Relaxed point defects in VHfO3 (R-3)

Each is one defect in a periodic cell, named by the atoms that it adds and removes. Nearby atoms may have rearranged, and its site needn't be the most stable one. Unless it was free, the lattice is the bulk crystal's, which may come from another functional.

One O vacancy (Hf16O47V16), relaxed in r2SCAN:
79
Lattice="5.3386 -9.2467 0 -16.0157 9.2467 0 5.3386 -3.0822 -9.4987" pbc="T T T"
V 2.662 -4.629 -9.305
V -5.336 -0.008 -9.292
V -0.008 0 -9.291
V -8.009 4.622 -9.295
O 6.179 -7.526 -8.278
O 3.742 -6.208 -8.283
O 0.756 -4.749 -8.288
O -1.858 -2.912 -8.257
O 3.47 -2.903 -8.295
O -4.27 -1.603 -8.253
O 1.049 -1.582 -8.288
O -1.916 -0.16 -8.26
O -7.25 -0.132 -8.292
O -4.488 1.713 -8.287
O -6.934 3.036 -8.289
O -9.912 4.488 -8.289
Hf -10.717 6.144 -7.479
Hf 2.683 -7.712 -7.44
Hf -0.015 -3.08 -7.438
Hf -8.001 1.543 -7.443
Hf 0.008 -6.165 -6.808
Hf 5.356 -6.157 -6.795
Hf -2.704 -1.561 -6.762
Hf 2.659 -1.536 -6.809
O 7.243 -9.107 -5.964
O 4.28 -7.654 -5.958
O 1.838 -6.338 -5.966
O -0.767 -4.497 -5.962
O 4.565 -4.473 -5.982
O 1.592 -3.035 -5.968
O -6.196 -1.724 -5.969
O -3.424 0.136 -5.951
O -6.395 1.577 -5.968
O -8.829 2.918 -5.958
O -0.867 -1.725 -5.948
V 2.677 -4.61 -4.96
V -2.706 -4.54 -4.997
V -5.332 -0.022 -4.96
V -0.001 -0.002 -4.956
V -5.194 -3.045 -4.655
V 2.672 -7.699 -4.543
V 0.005 -3.087 -4.542
V -8 1.547 -4.545
O -7.174 3.286 -3.554
O -9.607 4.595 -3.552
O 3.521 -5.985 -3.546
O 1.075 -4.668 -3.542
O -1.864 -3.232 -3.5
O -4.519 -1.359 -3.52
O 0.846 -1.367 -3.541
O -6.937 -0.044 -3.541
O -1.602 -0.047 -3.544
O -9.911 1.41 -3.541
O -4.583 1.411 -3.542
O -12.551 6.036 -3.548
Hf -0.006 -6.158 -2.702
Hf -2.672 -1.549 -2.715
Hf -10.667 3.086 -2.699
Hf -13.333 7.694 -2.705
Hf 2.68 -4.623 -2.068
Hf -5.34 0.007 -2.051
Hf 0.004 -0.005 -2.061
Hf -8.004 4.621 -2.059
O 4.576 -7.576 -1.218
O 1.595 -6.111 -1.22
O -0.843 -4.806 -1.206
O 1.914 -2.953 -1.221
O -3.437 -2.95 -1.227
O -6.406 -1.49 -1.208
O -1.072 -1.496 -1.218
O -8.847 -0.177 -1.213
O -3.505 -0.178 -1.225
O -6.114 1.68 -1.215
O -9.073 3.119 -1.214
O -11.509 4.438 -1.212
V -5.336 -3.082 -0.208
V 0 -3.087 -0.208
V -8.015 1.533 -0.179
V -2.683 1.547 -0.216
